Relaxed point defects in ZnCO3 (R-3c)

Each is one defect in a periodic cell, named by the atoms that it adds and removes. Nearby atoms may have rearranged, and its site needn't be the most stable one. Unless it was free, the lattice is the bulk crystal's, which may come from another functional.

Zn in place of one O atom (C22O65Zn23, charge +2), loosely relaxed in r2SCAN:
110
Lattice="-2.3253 -1.3425 9.9716 -9.3013 2.6851 -4.9858 2.3253 -9.3977 -4.9858" pbc="T T T"
Zn -6.972 -4.055 -7.496
O -7.474 -5.683 -6.253
O -3.136 -7.795 -6.153
C -6.942 -6.831 -6.217
C -2.433 -6.682 -6.186
O -3.09 -5.573 -6.167
O -5.296 -3.826 -6.193
O -8.006 -2.737 -6.237
Zn -5.069 -7.517 -6.015
Zn -6.97 -1.456 -5.079
Zn -4.591 -5.136 -4.763
O -5.889 -0.173 -3.843
O -8.791 1.156 -3.807
O 0.634 -9.175 -3.728
C -0.008 -8.058 -3.73
O -1.298 -8.044 -3.734
O -3.995 -6.914 -3.675
O 0.642 -6.943 -3.733
O -6.326 -5.156 -3.725
O -1.676 -5.132 -3.715
O -8.258 -4.038 -3.735
C -6.972 -4.033 -3.726
C -2.274 -3.993 -3.68
O -6.325 -2.921 -3.731
O -8.641 -1.074 -3.739
O -3.913 -1.147 -3.72
C -4.622 -8.053 -3.646
O -3.566 -3.941 -3.62
Zn -6.953 1.298 -3.503
Zn -7.018 -6.688 -2.47
Zn -2.282 -6.702 -2.45
Zn -4.685 -2.634 -2.413
O -5.329 -6.462 -1.258
O -7.632 -2.38 -1.269
O -1.008 -9.41 -1.234
O -2.929 -8.276 -1.221
O -0.636 -6.522 -1.219
O -3.388 -5.366 -1.23
C 0.003 -5.403 -1.23
O -8.041 -5.347 -1.22
C -4.677 -5.347 -1.242
O -0.628 -4.283 -1.216
O -5.317 -4.229 -1.241
O -2.995 -2.444 -1.22
C -7 -1.262 -1.22
C -2.343 -1.336 -1.236
O -1.054 -1.342 -1.246
O -5.715 -1.235 -1.228
O -7.677 -0.151 -1.161
O -2.983 -0.211 -1.237
O -9.99 1.511 -1.207
Zn -4.561 -7.985 -0.081
Zn 0 -8.074 0.026
Zn -6.994 -3.97 -0.013
Zn -2.365 -4.047 -0.009
Zn -9.414 -0.116 0.07
Zn -4.605 -0.023 0.059
O -6.219 -7.745 1.198
C -6.95 -6.656 1.234
O -8.66 -3.827 1.247
O -5.946 -2.672 1.239
C -0.064 -2.706 1.224
O -8.238 1.361 1.203
O 0.655 -9.618 1.259
O -1.686 -7.833 1.281
O -8.224 -6.772 1.279
O -3.614 -6.712 1.268
C -2.322 -6.711 1.269
O -1.678 -5.596 1.251
O -6.352 -5.535 1.262
O -4.022 -3.805 1.251
C -9.304 -2.711 1.269
C -4.657 -2.688 1.254
O -1.338 -2.744 1.262
O -8.65 -1.595 1.274
O -4.008 -1.571 1.272
O -6.299 0.245 1.369
Zn -2.356 -9.399 2.483
Zn -4.637 -5.359 2.498
Zn -0.014 -5.368 2.48
Zn -6.963 -1.38 2.523
Zn -2.351 -1.362 2.5
O -0.682 -9.142 3.734
O -3.49 -8.079 3.741
C -0.028 -8.026 3.75
C -6.958 -4.054 3.746
C -2.342 -4.065 3.744
O -1.053 -4.075 3.749
O -7.609 -2.944 3.718
O -2.974 -2.943 3.742
O -9.936 -1.115 3.75
C -9.299 0.009 3.713
O -8.009 0.018 3.722
O -9.954 1.122 3.742
O -0.668 -6.912 3.751
O -2.989 -5.181 3.751
O -5.674 -4.055 3.757
O -5.281 -1.111 3.772
C -4.622 -0.006 3.763
Zn -0.098 -10.686 4.91
Zn -2.336 -6.72 5.003
Zn -4.6 -2.703 4.982
C -6.912 -1.409 6.202
O -3.615 -1.325 6.238
O -6.386 -0.245 6.245
O -1.289 -5.386 6.264
O -3.937 -4.24 6.26
O -1.692 -2.453 6.28
C -2.331 -1.331 6.255
Zn -2.32 -4.042 7.517

Zn in place of one O atom (C22O65Zn23, charge +4), loosely relaxed in r2SCAN:
110
Lattice="-2.3253 -1.3425 9.9716 -9.3013 2.6851 -4.9858 2.3253 -9.3977 -4.9858" pbc="T T T"
Zn -6.907 -3.922 -7.583
O -2.959 -7.847 -6.16
C -7.506 -6.702 -6.231
C -2.372 -6.663 -6.163
O -3.122 -5.623 -6.156
O -5.299 -3.839 -6.172
O -7.992 -2.748 -6.248
O -7.452 -5.548 -6.1
Zn -6.971 -1.491 -5.075
Zn -4.583 -5.145 -4.722
O -5.759 -7.886 -4.354
O -5.876 -0.183 -3.871
C -4.543 -7.964 -3.79
O -8.678 -1.09 -3.8
O -8.831 1.15 -3.786
Zn -6.982 1.288 -3.827
O -1.28 -8.049 -3.715
C 0.003 -8.048 -3.665
O 0.657 -6.939 -3.677
O -6.341 -5.163 -3.698
O -1.654 -5.12 -3.699
O -8.271 -4.03 -3.684
C -6.983 -4.031 -3.697
C -2.251 -3.981 -3.665
O -6.325 -2.931 -3.724
O -3.894 -1.135 -3.7
O 0.658 -9.17 -3.599
O -3.941 -6.852 -3.621
O -3.542 -3.935 -3.606
Zn -2.257 -6.693 -2.414
Zn -7.063 -6.588 -2.394
Zn -4.652 -2.645 -2.428
O -9.864 1.533 -1.371
O -5.332 -6.473 -1.267
O -7.626 -2.544 -1.304
C -7.04 -1.416 -1.287
O -5.773 -1.272 -1.257
O -7.827 -0.362 -1.313
O -0.946 -9.418 -1.216
O -2.871 -8.282 -1.185
O -0.623 -6.537 -1.167
C -4.67 -5.36 -1.239
O -3.383 -5.39 -1.204
C 0.016 -5.414 -1.216
O -0.621 -4.302 -1.222
O -5.303 -4.24 -1.239
O -2.976 -2.455 -1.22
C -2.324 -1.352 -1.227
O -1.036 -1.351 -1.228
O -2.964 -0.223 -1.211
Zn -7.126 1.343 -1.15
O -8.074 -5.364 -1.142
Zn -4.524 -7.972 -0.091
Zn -2.374 -4.076 -0.022
Zn -6.97 -4.02 -0.009
Zn -4.565 -0.035 0.043
Zn -0.199 -7.981 0.228
Zn -9.382 -0.197 0.166
O 0.703 -9.592 1.179
O -6.22 -7.756 1.187
O -8.631 -3.791 1.225
O -4.053 -3.804 1.249
O -5.998 -2.697 1.245
C -4.717 -2.713 1.225
C -0.096 -2.728 1.204
O -4.085 -1.578 1.195
C -6.964 -6.681 1.293
O -3.678 -6.674 1.305
C -2.394 -6.684 1.338
O -6.386 -5.554 1.305
O -1.718 -5.594 1.295
O -1.371 -2.764 1.252
C -9.267 -2.677 1.282
O -8.59 -1.573 1.311
O -6.313 0.301 1.338
O -1.778 -7.823 1.391
O -8.239 -6.829 1.412
Zn -2.519 -1.439 2.35
Zn -2.388 -9.411 2.543
Zn -0.052 -5.37 2.514
Zn -4.656 -5.33 2.53
Zn -6.915 -1.371 2.569
C -9.29 0.054 3.643
O -8 0.088 3.605
O -7.607 -2.95 3.728
O -2.964 -2.888 3.736
O -9.965 1.16 3.686
O -0.709 -9.146 3.776
O -3.434 -7.982 3.775
C -0.063 -8.026 3.808
O -0.692 -6.911 3.799
O -2.987 -5.126 3.77
C -6.961 -4.062 3.77
O -5.677 -4.065 3.791
C -2.338 -4.02 3.753
O -1.045 -4.024 3.767
O -9.913 -1.074 3.754
O -5.226 -1.118 3.753
C -4.568 -0.01 3.774
Zn -0.136 -10.681 4.921
Zn -2.324 -6.668 5.049
Zn -4.591 -2.7 5.009
C -6.899 -1.403 6.191
C -2.305 -1.304 6.232
O -6.376 -0.239 6.219
O -1.246 -5.337 6.283
O -3.912 -4.227 6.27
O -1.66 -2.423 6.258
O -3.581 -1.29 6.262
Zn -2.32 -4.035 7.542

Zn in place of one O atom (C22O65Zn23, charge -2), loosely relaxed in r2SCAN:
110
Lattice="-2.3253 -1.3425 9.9716 -9.3013 2.6851 -4.9858 2.3253 -9.3977 -4.9858" pbc="T T T"
Zn -6.946 -4.104 -7.428
O -7.699 -5.613 -6.273
C -2.175 -6.683 -6.156
O -5.267 -3.89 -6.156
O -8.047 -2.725 -6.249
O -2.675 -7.821 -6.084
C -7.038 -6.724 -6.051
Zn -5.201 -7.461 -5.98
Zn -6.992 -1.408 -5.066
Zn -4.531 -5.318 -4.773
C -4.708 -7.955 -4.121
O -8.747 1.045 -4.047
O -5.913 -0.076 -3.908
O 0.662 -9.177 -3.763
O -8.284 -4.019 -3.755
O -6.349 -2.894 -3.759
O -8.671 -1.144 -3.755
C 0.028 -8.051 -3.716
O -1.25 -8.049 -3.675
O 0.693 -6.945 -3.721
O -6.34 -5.112 -3.69
O -1.666 -5.105 -3.704
C -6.996 -4.013 -3.735
C -2.286 -3.983 -3.688
O -3.576 -3.945 -3.655
O -3.971 -1.13 -3.735
O -4.084 -6.798 -3.551
Zn -6.952 1.402 -3.047
Zn -6.897 -6.761 -2.527
Zn -2.418 -6.761 -2.535
Zn -9.3 -2.668 -2.461
Zn -4.701 -2.635 -2.46
O -0.704 -6.486 -1.253
C -9.267 -5.383 -1.252
O -7.982 -5.417 -1.254
C -0.038 -5.387 -1.253
O -7.603 -2.603 -1.283
O -5.761 -1.326 -1.273
O -1.067 -1.343 -1.279
O -2.945 -8.285 -1.181
O -5.313 -6.41 -1.171
C -4.647 -5.321 -1.194
O -3.358 -5.348 -1.184
O -0.659 -4.256 -1.233
O -5.277 -4.194 -1.217
O -2.997 -2.461 -1.232
C -7.054 -1.418 -1.192
C -2.352 -1.345 -1.25
O -2.997 -0.233 -1.233
O -10.066 1.563 -1.179
O -7.793 -0.413 -1.069
Zn -4.597 -8.018 -0.094
Zn -0.012 -8.048 -0.006
Zn -6.974 -4.019 0.018
Zn -2.364 -4.036 0.015
Zn -4.71 -0.024 0.049
Zn -9.36 0.045 0.156
O -6.277 -7.699 0.945
C -6.95 -6.634 1.141
C -0.056 -2.739 1.138
O -8.233 -6.706 1.228
O -6.264 0.306 1.198
O 0.585 -9.614 1.286
O -1.676 -7.823 1.251
O -3.609 -6.709 1.255
C -2.322 -6.709 1.266
O -1.679 -5.592 1.282
O -6.348 -5.502 1.301
O -8.662 -3.852 1.277
O -4.027 -3.81 1.289
O -1.344 -2.754 1.26
C -9.286 -2.727 1.286
O -5.942 -2.658 1.271
C -4.656 -2.684 1.283
O -8.646 -1.62 1.286
O -3.988 -1.58 1.277
O -8.323 1.221 1.445
Zn -6.942 -1.126 2.37
Zn -2.366 -9.384 2.525
Zn -4.647 -5.402 2.535
Zn -2.302 -1.337 2.498
O -0.64 -9.172 3.736
O -3.203 -7.893 3.703
O -0.595 -6.945 3.747
O -7.618 -2.984 3.722
O -9.927 -1.17 3.662
O -5.325 -1.122 3.75
C -9.301 -0.036 3.722
O -9.964 1.063 3.711
O -5.236 -6.948 3.786
O -2.981 -5.143 3.772
C -6.976 -4.085 3.773
O -5.682 -4.077 3.782
C -2.339 -4.026 3.766
O -1.057 -4.018 3.782
O -2.996 -2.915 3.751
O -8.018 -0.04 3.795
C -4.658 -0.02 3.779
O -3.375 -0.03 3.77
Zn -0.029 -10.707 4.938
Zn -2.264 -6.689 5.034
Zn -4.656 -2.7 4.968
C -6.957 -1.368 6.17
O -3.682 -1.318 6.242
O -6.363 -0.23 6.235
O -1.28 -5.388 6.263
O -3.956 -4.218 6.253
O -1.768 -2.452 6.264
C -2.39 -1.321 6.262
Zn -2.324 -4.03 7.507

Zn in place of one O atom (C22O65Zn23, charge -4), loosely relaxed in r2SCAN:
110
Lattice="-2.3253 -1.3425 9.9716 -9.3013 2.6851 -4.9858 2.3253 -9.3977 -4.9858" pbc="T T T"
Zn -6.985 -4.179 -7.416
O -5.342 -3.613 -6.495
O -2.647 -7.867 -6.263
C -2.084 -6.734 -6.337
O -7.792 -5.688 -6.336
O -8.047 -2.708 -6.269
C -7.135 -6.825 -6.043
Zn -5.261 -7.036 -5.747
Zn -6.96 -1.375 -5.036
Zn -4.525 -5.218 -4.686
C -4.705 -7.983 -4.032
O -8.721 1.045 -3.97
O 0.635 -9.192 -3.829
C 0.013 -8.064 -3.756
O -8.32 -3.973 -3.791
O -6.351 -2.883 -3.778
O -8.683 -1.161 -3.785
O -5.939 -0.013 -3.76
O -1.266 -8.053 -3.709
O 0.68 -6.96 -3.729
O -1.667 -5.114 -3.728
O -4.007 -1.124 -3.713
C -7.033 -3.988 -3.63
C -2.255 -3.973 -3.626
O -3.529 -3.928 -3.49
O -6.403 -5.047 -3.378
O -4.128 -6.984 -3.257
Zn -7.013 1.43 -2.702
Zn -6.857 -6.81 -2.542
Zn -2.399 -6.773 -2.512
Zn -4.705 -2.646 -2.448
O -0.699 -6.475 -1.279
C -0.032 -5.374 -1.277
O -0.657 -4.244 -1.263
O -7.599 -2.632 -1.304
O -5.74 -1.382 -1.265
O -1.034 -1.35 -1.272
O -2.975 -0.255 -1.252
C -9.264 -5.402 -1.243
O -7.986 -5.43 -1.222
O -2.965 -2.472 -1.206
C -7.038 -1.453 -1.241
C -2.323 -1.359 -1.241
O -7.753 -0.428 -1.215
O -2.948 -8.301 -1.12
O -5.338 -6.391 -1.066
O -3.355 -5.368 -1.138
C -4.646 -5.323 -1.123
O -5.243 -4.178 -1.135
Zn 0.015 -8.054 -0.026
Zn -9.296 -8.038 -0.006
Zn -4.619 -8.02 -0.048
Zn -6.986 -4.055 0.019
Zn -2.344 -4.049 0.012
Zn -4.75 0.025 -0.006
Zn -9.276 0.12 0.043
O -6.304 -7.758 1.02
C -0.047 -2.738 1.14
O -6.294 0.202 1.147
O -1.631 -7.835 1.238
O -8.243 -6.711 1.215
C -6.953 -6.673 1.158
O -3.565 -6.726 1.22
C -2.29 -6.726 1.239
O -8.692 -3.841 1.192
O -1.341 -2.756 1.225
C -9.307 -2.72 1.218
O -5.944 -2.68 1.248
O -8.677 -1.609 1.212
O -4.006 -1.576 1.247
O 0.596 -9.623 1.29
O -1.654 -5.599 1.263
O -6.334 -5.545 1.261
O -4.011 -3.803 1.302
C -4.665 -2.686 1.264
O -8.346 1.107 1.506
Zn -7.005 -1.125 2.404
Zn -2.302 -9.43 2.498
Zn -0.015 -5.363 2.52
Zn -4.672 -5.342 2.516
Zn -2.359 -1.342 2.451
O -5.049 -7.008 3.456
C -7.009 -3.895 3.61
O -0.618 -9.202 3.739
O -3.093 -8.044 3.742
O -0.6 -6.967 3.73
O -5.707 -3.972 3.731
O -3.006 -2.938 3.749
O -7.589 -2.739 3.721
O -9.938 -1.153 3.693
O -0.886 -1.21 3.746
O -5.315 -1.13 3.747
O -9.977 1.076 3.739
O -2.974 -5.161 3.754
C -2.339 -4.038 3.754
O -1.055 -4.033 3.754
C -9.311 -0.02 3.773
C -4.659 -0.024 3.797
O -3.376 -0.028 3.755
O -8.036 -0.027 3.879
Zn -2.289 -6.705 5.002
Zn -4.682 -2.698 4.971
O -1.307 -5.394 6.232
O -3.918 -4.212 6.234
O -1.733 -2.459 6.245
C -6.978 -1.346 6.222
O -3.659 -1.34 6.225
C -2.361 -1.339 6.246
O -6.326 -0.238 6.21
Zn -2.284 -4.017 7.483

Zn in place of one O atom (C22O65Zn23, charge +1, atomic moments summing to 0.7 μB), loosely relaxed in r2SCAN:
110
Lattice="-2.3253 -1.3425 9.9716 -9.3013 2.6851 -4.9858 2.3253 -9.3977 -4.9858" pbc="T T T"
Zn -6.953 -4.089 -7.488
Zn -5.033 -7.518 -6.18
O -7.5 -5.669 -6.227
O -3.056 -5.588 -6.177
O -5.288 -3.846 -6.189
O -8.008 -2.734 -6.241
C -6.918 -6.803 -6.105
C -2.37 -6.685 -6.109
O -3.02 -7.792 -5.952
Zn -6.988 -1.434 -5.075
Zn -4.615 -5.205 -4.78
O -8.809 1.11 -3.995
O -5.901 -0.133 -3.921
O 0.649 -9.176 -3.726
C 0.007 -8.058 -3.711
O -1.28 -8.049 -3.692
O 0.656 -6.943 -3.722
O -6.333 -5.141 -3.702
O -1.686 -5.137 -3.72
O -8.268 -4.029 -3.74
C -6.982 -4.023 -3.722
C -2.294 -4.002 -3.693
O -6.334 -2.911 -3.735
O -8.656 -1.094 -3.738
O -3.937 -1.131 -3.726
C -4.649 -8.053 -3.607
O -4.026 -6.911 -3.638
O -3.585 -3.961 -3.647
Zn -6.981 1.351 -3.413
Zn -7.008 -6.701 -2.479
Zn -2.296 -6.701 -2.458
Zn -4.688 -2.624 -2.432
O -5.317 -6.442 -1.267
O -7.624 -2.419 -1.26
O -1.069 -1.338 -1.282
O -1.005 -9.42 -1.228
O -2.919 -8.278 -1.214
O -0.642 -6.517 -1.223
O -8.033 -5.353 -1.237
O -3.378 -5.353 -1.231
C 0.002 -5.4 -1.235
C -4.669 -5.332 -1.246
O -0.633 -4.281 -1.223
O -5.303 -4.21 -1.237
O -3.004 -2.445 -1.226
C -7.003 -1.29 -1.162
O -5.715 -1.253 -1.229
C -2.355 -1.333 -1.248
O -2.993 -0.21 -1.229
O -9.966 1.522 -1.181
O -7.676 -0.207 -0.996
Zn -4.558 -8.003 -0.105
Zn 0.009 -8.075 0.01
Zn -6.989 -3.97 -0.007
Zn -2.375 -4.047 -0.003
Zn -9.406 -0.094 0.095
Zn -4.618 -0.029 0.087
O -6.227 -7.696 0.994
O -8.221 -6.741 1.231
C -6.944 -6.631 1.15
O -8.668 -3.841 1.248
C -0.078 -2.72 1.162
O 0.636 -9.618 1.261
O -1.68 -7.834 1.277
O -3.61 -6.717 1.264
C -2.318 -6.714 1.267
O -1.677 -5.598 1.252
O -6.346 -5.504 1.255
O -4.026 -3.805 1.262
O -1.356 -2.76 1.257
C -9.308 -2.723 1.272
O -5.942 -2.661 1.251
C -4.653 -2.684 1.268
O -8.657 -1.611 1.286
O -3.999 -1.57 1.287
O -8.261 1.334 1.311
O -6.306 0.251 1.396
Zn -2.376 -9.388 2.498
Zn -4.64 -5.382 2.5
Zn -0.01 -5.352 2.494
Zn -6.973 -1.374 2.531
Zn -2.309 -1.357 2.507
O -0.677 -9.138 3.726
C -0.019 -8.024 3.738
O -0.656 -6.909 3.745
C -6.959 -4.069 3.748
C -2.342 -4.054 3.746
O -7.61 -2.961 3.71
O -2.977 -2.932 3.742
O -9.932 -1.135 3.694
C -9.305 -0.006 3.686
O -8.016 0.003 3.717
O -9.967 1.1 3.691
O -3.419 -8.036 3.768
O -2.988 -5.169 3.752
O -5.673 -4.064 3.762
O -1.054 -4.062 3.755
O -5.282 -1.112 3.782
C -4.618 -0.012 3.769
Zn -0.087 -10.681 4.89
Zn -2.313 -6.714 5.008
Zn -4.607 -2.702 4.985
C -6.938 -1.388 6.181
O -3.636 -1.317 6.238
C -2.351 -1.327 6.249
O -1.295 -5.393 6.256
O -3.958 -4.246 6.254
O -1.721 -2.454 6.262
O -6.392 -0.23 6.264
Zn -2.326 -4.04 7.509

Zn in place of one O atom (C22O65Zn23, charge +3, atomic moments summing to 0.7 μB), loosely relaxed in r2SCAN:
110
Lattice="-2.3253 -1.3425 9.9716 -9.3013 2.6851 -4.9858 2.3253 -9.3977 -4.9858" pbc="T T T"
Zn -6.936 -3.984 -7.558
O -3.166 -7.81 -6.162
C -7.094 -6.813 -6.24
C -2.477 -6.682 -6.179
O -7.45 -5.646 -6.214
O -3.137 -5.577 -6.158
O -5.298 -3.83 -6.193
O -7.992 -2.749 -6.245
Zn -5.101 -7.659 -5.965
Zn -6.972 -1.461 -5.084
Zn -4.58 -5.113 -4.74
O -5.864 -7.983 -3.967
O -5.873 -0.195 -3.857
O -8.788 1.158 -3.784
O 0.647 -9.175 -3.686
O -1.289 -8.053 -3.732
C -0.002 -8.057 -3.712
C -4.575 -8.023 -3.675
O 0.647 -6.942 -3.722
O -6.327 -5.159 -3.738
O -1.667 -5.126 -3.713
O -8.261 -4.039 -3.723
C -6.975 -4.032 -3.726
C -2.257 -3.984 -3.671
O -6.321 -2.928 -3.727
O -8.64 -1.08 -3.746
O -3.953 -6.894 -3.648
O -3.548 -3.933 -3.604
Zn -6.929 1.291 -3.544
Zn -7.024 -6.657 -2.456
Zn -2.267 -6.696 -2.442
Zn -4.673 -2.629 -2.412
O -5.323 -6.467 -1.271
O -7.634 -2.409 -1.276
O -9.981 1.481 -1.287
O -0.973 -9.411 -1.23
O -2.889 -8.278 -1.199
O -0.622 -6.535 -1.204
O -8.053 -5.353 -1.209
C -4.668 -5.351 -1.247
O -3.381 -5.374 -1.219
C 0.017 -5.413 -1.226
O -0.62 -4.299 -1.217
O -5.312 -4.235 -1.249
O -2.987 -2.444 -1.216
C -7.014 -1.29 -1.233
C -2.339 -1.335 -1.232
O -1.051 -1.34 -1.238
O -5.734 -1.237 -1.236
O -7.735 -0.198 -1.186
O -2.978 -0.207 -1.228
Zn -4.542 -7.982 -0.086
Zn -6.988 -3.993 -0.031
Zn -2.361 -4.05 -0.014
Zn -4.599 -0.017 0.04
Zn -0.101 -8.04 0.119
Zn -9.411 -0.201 0.134
O 0.682 -9.612 1.214
O -6.207 -7.741 1.192
O -8.64 -3.82 1.229
O -4.033 -3.801 1.242
O -5.974 -2.682 1.231
C -4.689 -2.7 1.233
C -0.057 -2.711 1.225
O -4.047 -1.574 1.232
O -1.721 -7.824 1.326
O -8.227 -6.791 1.33
C -6.951 -6.664 1.252
O -3.64 -6.695 1.285
C -2.352 -6.696 1.296
O -1.692 -5.594 1.263
O -6.359 -5.541 1.262
C -9.287 -2.709 1.276
O -1.332 -2.736 1.255
O -8.621 -1.599 1.305
O -6.292 0.263 1.39
Zn -2.445 -1.392 2.416
Zn -2.377 -9.396 2.502
Zn -0.02 -5.37 2.482
Zn -4.65 -5.345 2.501
Zn -6.937 -1.379 2.553
O -0.694 -9.142 3.743
C -6.959 -4.057 3.75
C -2.34 -4.055 3.741
O -7.601 -2.942 3.72
O -2.969 -2.927 3.73
C -9.292 0.025 3.698
O -8.002 0.045 3.688
O -9.95 1.139 3.719
O -3.537 -8.067 3.751
C -0.042 -8.025 3.761
O -0.684 -6.913 3.763
O -2.996 -5.161 3.751
O -5.675 -4.059 3.766
O -1.049 -4.064 3.751
O -9.927 -1.098 3.755
O -5.245 -1.12 3.768
C -4.592 -0.011 3.77
Zn -0.092 -10.687 4.909
Zn -2.346 -6.71 5.007
Zn -4.587 -2.707 4.998
C -6.898 -1.412 6.194
O -3.596 -1.308 6.244
C -2.317 -1.323 6.24
O -6.377 -0.247 6.238
O -1.268 -5.375 6.267
O -3.914 -4.234 6.264
O -6.224 -2.491 6.254
O -1.681 -2.448 6.27
Zn -2.314 -4.043 7.534

Zn in place of one O atom (C22O65Zn23, charge -1, atomic moments summing to 0.7 μB), loosely relaxed in r2SCAN:
110
Lattice="-2.3253 -1.3425 9.9716 -9.3013 2.6851 -4.9858 2.3253 -9.3977 -4.9858" pbc="T T T"
Zn -6.939 -4.091 -7.45
O -7.655 -5.632 -6.282
O -2.785 -7.835 -6.235
C -7.034 -6.763 -6.189
C -2.237 -6.695 -6.213
O -5.267 -3.871 -6.154
O -8.035 -2.73 -6.248
Zn -5.194 -7.467 -5.932
Zn -6.979 -1.416 -5.069
Zn -4.518 -5.297 -4.726
C -4.701 -7.937 -4.091
O -5.909 -0.091 -3.858
O -8.741 1.08 -3.94
O 0.651 -9.176 -3.763
O -8.28 -4.026 -3.757
O -8.672 -1.135 -3.762
C 0.016 -8.051 -3.736
O -1.265 -8.034 -3.719
O 0.68 -6.944 -3.732
O -6.341 -5.132 -3.712
O -1.666 -5.109 -3.705
C -6.991 -4.025 -3.736
C -2.274 -3.981 -3.68
O -6.349 -2.904 -3.746
O -3.958 -1.137 -3.737
O -3.565 -3.929 -3.638
O -4.062 -6.801 -3.512
Zn -6.945 1.348 -3.099
Zn -6.901 -6.772 -2.509
Zn -2.405 -6.758 -2.489
Zn -4.692 -2.639 -2.443
O -0.686 -6.498 -1.251
C -9.282 -5.377 -1.25
O -7.996 -5.403 -1.25
C -0.026 -5.395 -1.251
O -7.63 -2.538 -1.269
O -5.76 -1.308 -1.281
O -1.062 -1.341 -1.256
O -2.942 -8.293 -1.171
C -4.663 -5.328 -1.178
O -3.376 -5.345 -1.167
O -0.647 -4.265 -1.231
O -5.295 -4.201 -1.221
O -2.994 -2.452 -1.223
C -7.05 -1.374 -1.236
C -2.349 -1.337 -1.238
O -7.773 -0.329 -1.193
O -2.998 -0.225 -1.233
O -10.076 1.548 -1.221
O -5.331 -6.419 -1.136
Zn -4.596 -8.023 -0.09
Zn -0.002 -8.063 -0.007
Zn -6.982 -4.014 0.005
Zn -2.365 -4.04 0.015
Zn -4.714 0.012 0.038
Zn -9.347 0.016 0.16
O -6.244 -7.728 1.076
C -6.944 -6.654 1.199
O -1.336 -2.746 1.249
C -0.051 -2.73 1.173
O -6.275 0.318 1.189
O 0.608 -9.61 1.271
O -1.671 -7.826 1.266
O -8.227 -6.733 1.251
O -3.604 -6.717 1.272
C -2.317 -6.711 1.273
O -1.675 -5.593 1.277
O -6.344 -5.524 1.293
O -8.661 -3.849 1.264
O -4.032 -3.799 1.28
C -9.292 -2.726 1.273
O -5.953 -2.66 1.258
C -4.666 -2.677 1.269
O -8.646 -1.617 1.266
O -4.004 -1.568 1.261
O -8.331 1.252 1.432
Zn -6.951 -1.135 2.376
Zn -2.352 -9.384 2.519
Zn -4.634 -5.383 2.522
Zn -0.008 -5.362 2.516
Zn -2.347 -1.346 2.48
O -0.643 -9.173 3.734
O -3.267 -7.962 3.734
O -0.613 -6.942 3.748
O -7.611 -2.971 3.721
O -2.987 -2.919 3.749
O -9.937 -1.157 3.698
O -5.309 -1.124 3.739
C -9.302 -0.028 3.748
O -5.276 -6.95 3.77
O -2.968 -5.152 3.769
C -6.965 -4.074 3.769
O -5.672 -4.071 3.778
C -2.332 -4.03 3.767
O -1.048 -4.026 3.785
O -8.019 -0.04 3.81
C -4.647 -0.02 3.772
O -3.36 -0.027 3.755
O -9.96 1.076 3.76
Zn -0.04 -10.712 4.938
Zn -2.294 -6.704 5.025
Zn -4.638 -2.695 4.972
C -6.942 -1.378 6.186
O -3.661 -1.313 6.243
O -6.353 -0.242 6.222
O -1.281 -5.395 6.261
O -3.942 -4.219 6.261
O -1.745 -2.447 6.274
C -2.37 -1.318 6.258
Zn -2.314 -4.028 7.508
